Relaxed surfaces of NdCa3Ni4 (P-6m2)

Miller indices refer to the conventional cell with roughly a = 4.0 Å, c = 14.5 Å. A slab's termination, or an adsorbate's site, needn't be the most stable one. Unless it was free, the lattice is the bulk crystal's, which may come from another functional.

A (0001) slab (3 Ca, 1 Nd and 4 Ni atoms, net moment 0.1 μB), relaxed in r2SCAN with the first 4 atoms held:
8
Lattice="3.9679 0 0 -1.984 3.4363 0 0 0 26.6463" pbc="T T F"
Nd 0 0 11.638
Ni 1.984 1.145 13.618
Ni 0 2.291 13.626
Ca 0 0 15.516
Ca 0 0 7.816
Ni 1.984 1.145 9.616
Ni 0 2.291 9.616
Ca 0 2.291 18.814

A (10-13) slab (12 Ca, 4 Nd and 16 Ni atoms, net moment 0.6 μB), relaxed in r2SCAN with the first 16 atoms held:
32
Lattice="3.9679 0 0 1.984 17.7885 0 0 0 25.3555" pbc="T T F"
Ni 1.984 16.753 10.56
Ca 1.984 1.169 10.722
Ca 1.984 5.243 10.809
Ni 3.968 11.522 11.057
Nd 1.984 13.806 11.275
Ni 3.968 16.083 11.49
Ca 3.968 8.654 11.828
Ni 1.984 10.864 11.995
Ni 3.968 14.762 13.361
Ca 1.984 16.966 13.523
Ca 3.968 3.252 13.609
Ni 1.984 9.53 13.857
Nd 3.968 11.814 14.076
Ni 1.984 14.092 14.29
Ca 1.984 6.662 14.629
Ni 3.968 8.872 14.795
Ni 1.984 0.98 7.956
Ca 3.968 3.091 7.974
Ca 3.968 7.132 8.161
Ni 1.984 13.722 8.503
Nd 3.968 15.857 8.512
Ni 3.968 0.312 8.74
Ca 1.984 10.789 8.994
Ni 3.968 12.954 9.277
Ni 1.984 12.678 16.085
Ca 1.984 1.331 16.33
Ca 3.968 14.833 16.321
Ni 3.968 7.517 16.604
Nd 1.984 9.771 16.838
Ni 3.968 11.919 16.86
Ca 3.968 4.77 17.393
Ni 1.984 6.883 17.412

A (11-20) slab (18 Ca, 6 Nd and 24 Ni atoms), relaxed in r2SCAN:
48
Lattice="6.8727 0 0 0 14.4967 0 0 0 25.4399" pbc="T T F"
Nd 6.862 0 7.808
Ni 2.269 1.822 7.849
Ca 6.855 3.743 7.793
Ca 6.855 10.755 7.793
Ni 2.269 12.675 7.849
Ni 4.566 1.802 7.853
Ca 2.382 7.249 7.878
Ni 4.566 12.696 7.853
Ca 3.411 3.816 9.643
Ca 3.411 10.681 9.643
Nd 3.422 0 9.742
Ni 1.114 1.962 9.768
Ni 5.724 1.981 9.768
Ca 5.853 7.249 9.762
Ni 1.114 12.535 9.768
Ni 5.724 12.517 9.768
Ni 2.277 2.011 11.739
Ni 4.564 2.008 11.738
Ca 6.865 3.894 11.725
Ca 2.431 7.249 11.681
Ca 6.865 10.603 11.725
Ni 2.277 12.487 11.739
Ni 4.563 12.49 11.738
Nd 6.855 0 11.753
Nd 3.419 0 13.687
Ni 1.127 2.008 13.702
Ni 5.713 2.011 13.701
Ca 3.429 3.894 13.715
Ca 3.428 10.603 13.715
Ni 1.127 12.49 13.702
Ni 5.713 12.487 13.701
Ca 5.867 7.249 13.759
Nd 6.858 0 15.698
Ni 2.287 1.981 15.672
Ni 4.551 1.962 15.672
Ca 2.416 7.249 15.678
Ni 2.287 12.517 15.672
Ni 4.551 12.535 15.672
Ca 6.847 3.816 15.797
Ca 6.847 10.681 15.797
Nd 3.425 0 17.631
Ni 1.129 1.802 17.587
Ni 5.705 1.822 17.591
Ca 3.419 3.743 17.647
Ca 5.818 7.249 17.562
Ca 3.419 10.755 17.647
Ni 1.129 12.696 17.587
Ni 5.705 12.675 17.591

A (10-11) slab (12 Ca, 4 Nd and 16 Ni atoms, net moment 3.4 μB), relaxed in r2SCAN with the first 12 atoms held:
32
Lattice="3.9679 0 0 1.984 14.8985 0 0 0 28.3375" pbc="T T F"
Ni 1.984 11.907 11.76
Ca 1.984 2.981 11.998
Ni 3.968 0.877 12.677
Ni 3.968 11.65 12.876
Ca 1.984 9.54 13.553
Ni 1.984 0.606 13.79
Ca 3.968 5.996 13.89
Nd 1.984 13.313 14.447
Ni 3.968 11.115 15.103
Ca 3.968 2.188 15.342
Ni 1.984 0.085 16.02
Ni 1.984 10.858 16.22
Nd 3.968 0.02 7.938
Ni 3.968 13.024 8.544
Ca 3.968 3.71 8.792
Ni 1.984 1.618 9.294
Ni 1.984 12.57 9.583
Ca 3.968 10.458 10.135
Ni 3.968 1.403 10.445
Ca 1.984 6.726 10.612
Nd 3.968 14.118 11.121
Ca 1.984 5.257 17.164
Ca 3.968 8.882 17.178
Ni 1.984 14.737 17.202
Nd 3.968 12.595 17.553
Ni 1.984 10.647 18.569
Ca 1.984 1.066 18.958
Ni 1.984 13.719 19.37
Ni 3.968 10.732 19.68
Ni 3.968 12.967 20.249
Ca 3.968 5.158 20.369
Ca 1.984 8.71 20.518

A (11-22) slab (18 Ca, 6 Nd and 24 Ni atoms), relaxed in r2SCAN:
48
Lattice="6.8727 0 0 0 15.03 0 0 0 27.1355" pbc="T T F"
Ca 6.834 10.45 7.844
Ni 2.271 12.232 8.391
Ni 4.563 12.26 8.4
Nd 6.869 13.996 8.834
Ca 5.862 6.565 8.957
Ni 4.567 0.65 9.343
Ni 2.274 0.689 9.351
Ca 3.42 9.833 9.584
Ca 6.836 2.587 9.784
Ni 1.118 11.567 10.202
Ni 5.719 11.567 10.2
Ca 2.375 5.914 10.744
Nd 3.418 13.474 10.708
Ni 1.118 0.34 11.244
Ni 5.726 0.345 11.246
Ca 3.433 2.15 11.596
Ca 6.863 9.194 11.585
Ni 2.28 10.994 12.088
Ni 4.566 11.004 12.093
Ca 5.837 5.409 12.612
Nd 6.858 12.935 12.634
Ni 2.28 14.878 13.153
Ni 4.569 14.872 13.153
Ca 3.436 8.655 13.483
Ca 6.872 1.662 13.653
Ni 1.132 10.475 13.983
Ni 5.716 10.47 13.983
Ca 2.4 4.909 14.523
Nd 3.422 12.412 14.502
Ni 1.129 14.344 15.043
Ni 5.716 14.353 15.048
Ca 6.869 8.167 15.54
Ca 3.427 1.123 15.55
Ni 2.29 9.972 15.89
Ni 4.554 9.977 15.892
Ca 5.811 4.403 16.392
Nd 6.855 11.873 16.428
Ni 2.283 13.78 16.936
Ni 4.555 13.78 16.934
Ca 3.399 7.73 17.352
Ca 6.857 0.485 17.552
Ni 5.71 9.628 17.784
Ni 1.131 9.667 17.793
Ca 2.426 3.753 18.179
Nd 3.433 11.352 18.302
Ni 1.127 13.087 18.736
Ni 5.708 13.116 18.745
Ca 3.398 14.897 19.292

A (10-12) slab (12 Ca, 4 Nd and 16 Ni atoms, net moment 0.3 μB), relaxed in r2SCAN with the first 11 atoms held:
32
Lattice="3.9679 0 0 0 16.0434 0 0 0 27.7229" pbc="T T F"
Ni 1.984 15.379 12.122
Nd 0 13.099 12.309
Ni 1.984 10.812 12.492
Ca 0 4.587 13.344
Ni 0 10.328 13.531
Ca 1.984 8.123 13.753
Ca 0 0.56 13.97
Ni 1.984 14.405 14.195
Ni 0 13.907 15.227
Nd 1.984 11.627 15.414
Ni 0 9.34 15.597
Ca 0 3.335 7.855
Ni 1.984 1.324 8.193
Ni 0 0.799 9.092
Nd 1.984 14.609 9.242
Ni 0 12.505 9.59
Ca 1.984 6.004 10.281
Ni 1.984 11.891 10.486
Ca 0 9.705 10.607
Ca 1.984 2.041 10.872
Ni 0 15.852 11.123
Ca 1.984 3.123 16.381
Ni 1.984 8.887 16.606
Ca 0 6.65 16.859
Ca 1.984 15.042 17.13
Ni 0 12.842 17.241
Ni 1.984 12.24 18.139
Nd 0 10.131 18.48
Ni 1.984 7.879 18.63
Ca 0 1.892 19.351
Ni 0 7.417 19.547
Ca 1.984 5.332 19.903

A (11-23) slab (18 Ca, 6 Nd and 24 Ni atoms, net moment 0.6 μB), relaxed in r2SCAN with the first 21 atoms held:
48
Lattice="6.8727 0 0 3.4363 15.671 0 0 0 27.6422" pbc="T T F"
Ni 5.727 14.496 11.823
Ni 8.018 14.489 11.82
Ca 5.727 4.445 11.986
Ni 2.291 10.065 12.148
Ni 4.582 10.071 12.151
Ca 6.873 0.573 12.541
Nd 6.873 11.903 12.903
Ca 3.436 7.563 13.266
Ni 4.582 13.735 13.656
Ni 9.164 13.742 13.658
Ca 2.291 3.691 13.821
Ni 5.727 9.311 13.984
Ni 8.018 9.318 13.987
Ca 6.873 15.491 14.376
Nd 3.436 11.15 14.739
Ca 6.873 6.809 15.101
Ni 5.727 12.989 15.494
Ni 8.018 12.982 15.491
Ca 5.727 2.938 15.656
Ni 2.291 8.558 15.819
Ni 4.582 8.564 15.822
Ca 6.912 10.052 7.866
Ni 4.595 11.692 8.598
Ni 9.175 11.702 8.603
Nd 6.883 13.435 9.281
Ca 3.436 9.218 9.571
Ni 4.573 15.102 10.011
Ni 9.164 15.136 10.022
Ca 2.292 5.246 10.272
Ni 5.742 10.837 10.327
Ni 8.014 10.851 10.332
Ca 3.407 1.252 10.691
Nd 3.442 12.696 11.045
Ca 6.871 8.336 11.429
Ca 3.432 14.719 16.206
Nd 6.87 10.365 16.599
Ca 3.431 6.124 16.998
Ni 4.562 12.203 17.305
Ni 9.165 12.209 17.312
Ca 2.282 2.159 17.399
Ni 5.73 7.926 17.622
Ni 8.012 7.946 17.628
Ca 6.847 13.874 18.11
Nd 3.435 9.626 18.36
Ni 8.003 11.344 19.026
Ni 5.712 11.36 19.035
Ca 5.725 1.292 19.096
Ca 3.399 13.065 19.782

A (21-31) slab (24 Ca, 8 Nd and 32 Ni atoms, net moment 1.9 μB), relaxed in r2SCAN with the first 24 atoms held:
64
Lattice="10.4982 0 0 3.7494 14.5548 0 0 0 25.6152" pbc="T T F"
Ca 9.748 10.229 11.041
Ni 3.749 1.548 11.133
Ca 11.998 6.833 11.171
Nd 9.748 14.091 11.387
Ni 11.998 12.073 11.641
Ca 5.999 3.399 11.733
Ni 8.249 1.478 11.996
Ni 3.749 12.041 12.073
Ca 5.999 10.113 12.335
Ni 10.498 1.432 12.426
Ca 8.249 6.717 12.465
Nd 5.999 13.975 12.681
Ni 8.249 11.957 12.935
Ca 2.25 3.283 13.027
Ni 4.499 1.362 13.289
Ni 10.498 11.925 13.366
Ca 12.748 9.997 13.628
Ni 6.749 1.316 13.72
Ca 4.499 6.601 13.759
Nd 12.748 13.859 13.974
Ni 4.499 11.841 14.228
Ca 8.998 3.167 14.32
Ni 0.75 1.246 14.583
Ni 6.749 11.81 14.66
Ca 6.842 3.314 7.844
Ni 12.668 13.377 7.917
Ni 8.996 1.135 8.149
Ni 4.432 13.123 8.323
Ca 6.718 10.64 8.52
Ni 0.725 1.12 8.569
Ca 8.909 6.967 8.758
Nd 6.988 14.349 8.81
Ca 2.928 3.463 9.116
Ni 9.022 12.344 9.159
Ni 5.248 1.746 9.484
Ca 2.944 10.677 9.466
Ni 11.249 12.475 9.489
Ni 7.48 1.553 9.809
Ca 5.243 6.931 9.85
Ca 9.742 3.321 10.248
Ni 5.267 12.26 10.296
Nd 13.484 14.197 10.379
Ni 1.528 1.552 10.676
Ni 7.501 12.159 10.793
Ni 2.978 1.209 15.002
Ca 11.22 6.508 15.01
Ca 8.967 10.009 15.062
Nd 8.977 13.745 15.105
Ni 11.287 11.753 15.517
Ni 7.481 1.026 15.881
Ca 5.265 2.846 15.872
Ni 13.519 11.774 15.98
Ni 9.733 0.976 16.235
Ca 7.457 6.415 16.225
Ca 5.278 9.914 16.303
Nd 5.296 13.623 16.509
Ni 7.587 11.951 16.779
Ca 1.488 2.774 16.916
Ni 3.723 0.724 17.078
Ni 9.847 12.15 17.239
Ni 5.93 0.145 17.441
Ca 3.661 6.347 17.388
Ca 11.884 9.833 17.398
Nd 12.106 13.592 17.726

A (11-21) slab (18 Ca, 6 Nd and 24 Ni atoms, net moment 0.3 μB), relaxed in r2SCAN with the first 18 atoms held:
48
Lattice="6.8727 0 0 3.4363 14.6319 0 0 0 26.8569" pbc="T T F"
Ca 2.291 6.643 11.234
Ca 6.873 9.983 11.691
Ni 4.582 11.863 11.949
Ni 9.164 11.855 11.948
Nd 6.873 13.825 12.217
Ni 1.145 1.155 12.486
Ni 5.727 1.162 12.487
Ca 3.436 3.035 12.743
Ca 5.727 6.374 13.2
Ca 3.436 9.714 13.657
Ni 5.727 11.586 13.913
Ni 8.018 11.594 13.914
Nd 3.436 13.556 14.183
Ni 2.291 0.893 14.452
Ni 4.582 0.886 14.451
Ca 6.873 2.766 14.709
Ca 2.291 6.105 15.166
Ca 6.873 9.445 15.623
Ca 6.85 10.694 7.823
Ni 9.156 12.543 8.113
Ni 4.575 12.565 8.117
Nd 6.874 14.369 8.322
Ni 1.135 1.513 8.609
Ni 5.712 1.544 8.61
Ca 3.407 3.451 8.814
Ca 5.789 6.931 9.365
Ca 3.439 10.335 9.64
Ni 5.735 12.149 9.995
Ni 8.004 12.142 9.996
Nd 3.43 14.101 10.234
Ni 2.296 1.426 10.529
Ni 4.56 1.413 10.529
Ca 6.854 3.263 10.669
Ni 4.561 11.316 15.86
Ni 9.173 11.313 15.861
Nd 6.863 13.261 16.176
Ni 1.122 0.591 16.403
Ni 5.732 0.598 16.406
Ca 3.421 2.397 16.756
Ca 5.707 5.818 17.058
Ca 3.397 9.251 17.577
Ni 5.721 11.154 17.761
Ni 8.008 11.2 17.766
Nd 3.444 12.992 18.067
Ni 2.271 0.215 18.29
Ni 4.569 0.16 18.277
Ca 6.82 2.084 18.601
Ca 2.292 5.482 18.845

A (21-33) slab (27 Ca, 9 Nd and 36 Ni atoms, net moment 0.4 μB), relaxed in r2SCAN with the first 26 atoms held:
72
Lattice="10.4982 0 0 0.7499 15.0113 0 0 0 27.5675" pbc="T T F"
Ni 7.499 11.188 11.597
Ni 4.499 0.122 12.209
Ca 2.25 2.059 12.282
Ca 8.249 5.539 12.32
Ni 1.5 10.956 12.432
Nd 9.748 12.988 12.529
Ni 6.749 0.002 12.625
Ca 5.999 8.906 12.777
Ni 3.749 10.851 12.852
Ca 8.998 1.722 13.536
Ni 1.5 14.796 13.464
Ca 4.499 5.202 13.575
Ni 8.249 10.619 13.686
Nd 5.999 12.651 13.784
Ni 3.749 14.676 13.88
Ca 2.25 8.569 14.031
Ni 10.498 10.514 14.106
Ni 8.249 14.459 14.718
Ca 5.249 1.385 14.79
Ca 0.75 4.865 14.829
Ni 4.499 10.282 14.94
Nd 2.25 12.314 15.038
Ni 10.498 14.339 15.134
Ca 8.998 8.232 15.286
Ni 6.749 10.177 15.36
Ni 4.499 14.122 15.972
Ca 10.393 10.515 7.823
Ni 8.406 12.912 8.052
Ni 7.641 0.291 8.708
Ca 9.019 6.707 8.747
Ni 2.214 11.971 8.77
Nd 10.791 14.032 8.811
Ca 6.748 10.184 8.904
Ni 4.423 11.933 9.225
Ca 9.623 2.627 9.745
Ni 1.447 0.826 9.828
Ni 8.977 11.737 9.917
Ca 5.312 6.236 9.952
Nd 6.621 13.66 10.058
Ni 3.655 0.56 10.183
Ca 2.985 9.631 10.213
Ni 0.708 11.529 10.367
Ca 5.963 2.275 10.804
Ni 8.218 0.423 10.909
Ca 1.483 5.813 11.13
Ni 5.256 11.257 11.196
Nd 3.002 13.34 11.258
Ni 10.441 0.362 11.407
Ca 9.726 9.276 11.512
Ca 7.517 4.572 16.027
Ca 1.525 1.027 16.06
Ni 0.799 9.929 16.158
Nd 8.989 11.963 16.309
Ni 6.737 14.038 16.364
Ni 3.017 9.891 16.661
Ca 5.251 8.031 16.757
Ni 0.78 13.785 17.201
Ca 8.23 0.663 17.346
Ca 3.77 4.186 17.268
Ni 7.578 9.714 17.382
Nd 5.373 11.642 17.513
Ni 3.011 13.574 17.649
Ni 9.788 9.498 17.742
Ca 1.573 7.669 17.799
Ni 7.552 13.375 18.349
Ca 10.607 3.769 18.422
Ca 4.485 0.087 18.639
Nd 1.195 11.285 18.762
Ni 9.763 13.337 18.791
Ni 3.592 10.028 18.867
Ni 3.59 12.422 19.522
Ca 1.548 14.815 19.722
